Relaxed structures: P42/mnm SnO2(110) on R-3m SrNiF6(10-10)

2 cells of SnO2(110) on 1 of SrNiF6(10-10), with [001] along [0001]; the film is strained by +4.8% and +3.0% in the plane and −1.0% along its normal. The learned potential PET-MAD placed the film on the substrate, for up to three pairs of terminations. DFT then relaxed up to 6 Å on each side of the interface, with the rest of the substrate held and the rest of the film rigid, and the same atoms of each slab alone.

The interface (54 F, 9 Ni, 48 O, 24 Sn and 9 Sr atoms), relaxed in r2SCAN+rVV10:
144
Lattice="6.6016 0 0 0 7.0419 0 0 0 53.76" pbc="T T F"
F 4.314 7.032 7.339
F 6.526 1.197 7.983
F 6.535 5.846 7.996
Ni 5.45 0 8.693
Sr 2.124 0 8.934
F 4.389 1.268 9.413
F 6.538 3.511 9.418
F 4.393 5.772 9.419
F 2.123 2.315 9.961
F 2.119 4.729 9.955
F 6.509 0.005 10.148
Ni 1.083 3.522 10.749
Sr 4.429 3.521 10.845
F 0.07 2.296 11.53
F 0.068 4.75 11.525
F 2.215 7.038 11.47
F 4.356 1.223 12.147
F 2.225 3.526 12.13
F 4.36 5.82 12.151
Ni 3.297 0 12.879
Sr 6.588 0 12.854
F 4.428 3.521 13.49
F 2.228 1.227 13.582
F 2.228 5.815 13.582
F 6.575 2.294 14.198
F 6.575 4.748 14.198
F 4.374 0 14.291
Sr 2.2 3.521 14.907
Ni 5.501 3.521 14.907
F 0.027 0 15.522
F 4.428 2.294 15.615
F 4.428 4.748 15.615
F 2.174 1.227 16.231
F 2.174 5.815 16.231
F 6.575 3.521 16.324
Ni 1.1 0 16.939
Sr 4.401 0 16.939
F 0.027 1.227 17.648
F 2.228 3.521 17.555
F 0.027 5.815 17.648
F 4.374 2.294 18.264
F 4.374 4.748 18.264
F 2.174 0 18.357
Sr 0 3.521 18.972
Ni 3.301 3.521 18.972
F 4.428 0 19.588
F 2.228 2.294 19.681
F 2.228 4.748 19.681
F 6.575 1.227 20.297
F 6.575 5.815 20.297
F 4.365 3.529 20.386
Ni 5.507 0.006 21.002
Sr 2.213 7.031 21.003
F 4.435 1.236 21.699
F 6.57 3.482 21.745
F 4.444 5.837 21.75
F 2.153 4.682 22.289
F 0.006 0.03 22.409
F 2.108 2.223 22.437
Ni 1.109 3.526 23.127
Sr 4.374 3.489 23.056
F 0.1 4.798 23.849
F 2.245 6.864 23.817
F 0.03 2.37 23.97
F 4.451 0.947 24.318
F 2.236 3.58 24.464
F 4.294 5.46 24.533
Sr 0.098 0.081 24.909
Ni 3.361 6.884 25.201
F 2.48 1.232 25.858
F 2.093 5.964 26.245
F 4.76 6.785 26.472
O 5.055 2.79 27.162
O 1.742 2.961 27.192
O 0.146 0.608 28.231
O 0.086 5.063 28.329
Sn 3.409 2.822 28.351
Sn 0.088 2.86 28.359
O 3.369 0.64 28.523
O 3.447 5.034 28.462
Sn 1.784 6.314 28.472
Sn 5.048 6.388 28.522
O 1.739 2.849 29.726
O 5.068 2.822 29.732
O 1.738 6.341 30.507
O 5.08 6.388 30.528
O 0.11 1.477 31.796
O 3.405 1.478 31.794
Sn 1.755 2.846 31.758
Sn 5.06 2.841 31.764
O 0.103 4.209 31.797
O 3.411 4.212 31.787
Sn 0.113 6.363 31.813
Sn 3.404 6.368 31.79
O 1.758 6.366 33.051
O 5.059 6.366 33.051
O 1.758 2.843 33.826
O 5.059 2.843 33.826
O 0.107 0.673 35.101
O 3.408 0.673 35.101
Sn 0.107 2.844 35.101
Sn 3.408 2.844 35.101
O 0.106 5.016 35.099
O 3.407 5.016 35.099
Sn 1.758 6.366 35.101
Sn 5.059 6.366 35.101
O 1.758 2.845 36.376
O 5.059 2.845 36.376
O 1.758 6.364 37.151
O 5.059 6.364 37.151
O 0.106 1.495 38.424
O 3.407 1.495 38.424
Sn 1.758 2.845 38.426
Sn 5.059 2.845 38.426
O 0.107 4.194 38.426
O 3.408 4.194 38.426
Sn 0.107 6.365 38.426
Sn 3.408 6.365 38.426
O 1.758 6.366 39.702
O 5.059 6.366 39.702
O 1.758 2.843 40.476
O 5.059 2.843 40.476
O 0.106 0.692 41.74
O 3.407 0.692 41.74
Sn 0.107 2.84 41.708
Sn 3.408 2.84 41.708
O 0.105 4.99 41.738
O 3.406 4.99 41.738
Sn 1.756 6.362 41.779
Sn 5.057 6.362 41.779
O 1.758 2.841 43.003
O 5.059 2.841 43.003
O 1.758 6.362 43.816
O 5.059 6.362 43.816
Sn 1.754 2.84 45.005
Sn 5.055 2.84 45.005
O 0.105 1.554 45.233
O 3.406 1.554 45.233
O 0.104 4.124 45.234
O 3.405 4.124 45.234
Sn 0.104 6.361 45.232
Sn 3.405 6.361 45.232
O 1.755 6.365 46.369
O 5.055 6.365 46.369

The strained slab of P42/mnm SnO2(110) alone (48 O and 24 Sn atoms), relaxed in r2SCAN+rVV10:
72
Lattice="6.6016 0 0 0 7.0419 0 0 0 33.6" pbc="T T F"
O 1.759 2.851 7.198
O 5.06 2.851 7.198
O 0.108 0.616 8.343
O 3.409 0.616 8.344
Sn 0.109 2.851 8.334
Sn 3.41 2.851 8.334
O 0.109 5.085 8.343
O 3.409 5.085 8.344
Sn 1.759 6.372 8.563
Sn 5.06 6.372 8.563
O 1.76 2.851 9.756
O 5.06 2.851 9.756
O 1.761 6.372 10.555
O 5.061 6.372 10.555
O 0.11 1.477 11.825
O 3.411 1.478 11.826
Sn 1.76 2.852 11.784
Sn 5.062 2.852 11.784
O 0.11 4.228 11.826
O 3.411 4.227 11.826
Sn 0.11 6.373 11.855
Sn 3.411 6.373 11.855
O 1.761 6.375 13.086
O 5.062 6.375 13.086
O 1.761 2.852 13.861
O 5.062 2.852 13.861
O 0.11 0.682 15.136
O 3.411 0.682 15.136
Sn 0.11 2.853 15.136
Sn 3.411 2.853 15.136
O 0.109 5.025 15.134
O 3.41 5.025 15.134
Sn 1.761 6.375 15.136
Sn 5.061 6.375 15.136
O 1.761 2.854 16.412
O 5.062 2.854 16.412
O 1.761 6.373 17.186
O 5.062 6.373 17.186
O 0.109 1.504 18.459
O 3.41 1.504 18.459
Sn 1.761 2.854 18.461
Sn 5.061 2.854 18.461
O 0.11 4.203 18.461
O 3.411 4.203 18.461
Sn 0.11 6.374 18.461
Sn 3.411 6.374 18.461
O 1.761 6.375 19.737
O 5.062 6.375 19.737
O 1.761 2.852 20.511
O 5.062 2.852 20.511
Sn 0.11 2.849 21.743
Sn 3.411 2.849 21.743
O 0.109 0.702 21.775
O 3.41 0.702 21.775
O 0.108 4.999 21.773
O 3.409 4.999 21.773
Sn 1.759 6.371 21.814
Sn 5.06 6.371 21.814
O 1.761 2.85 23.038
O 5.061 2.85 23.038
O 1.761 6.371 23.851
O 5.062 6.371 23.851
Sn 1.757 2.849 25.04
Sn 5.058 2.849 25.04
O 0.108 1.563 25.268
O 3.409 1.563 25.268
O 0.107 4.133 25.269
O 3.408 4.133 25.269
Sn 0.107 6.37 25.267
Sn 3.408 6.37 25.267
O 1.758 6.374 26.404
O 5.059 6.374 26.404
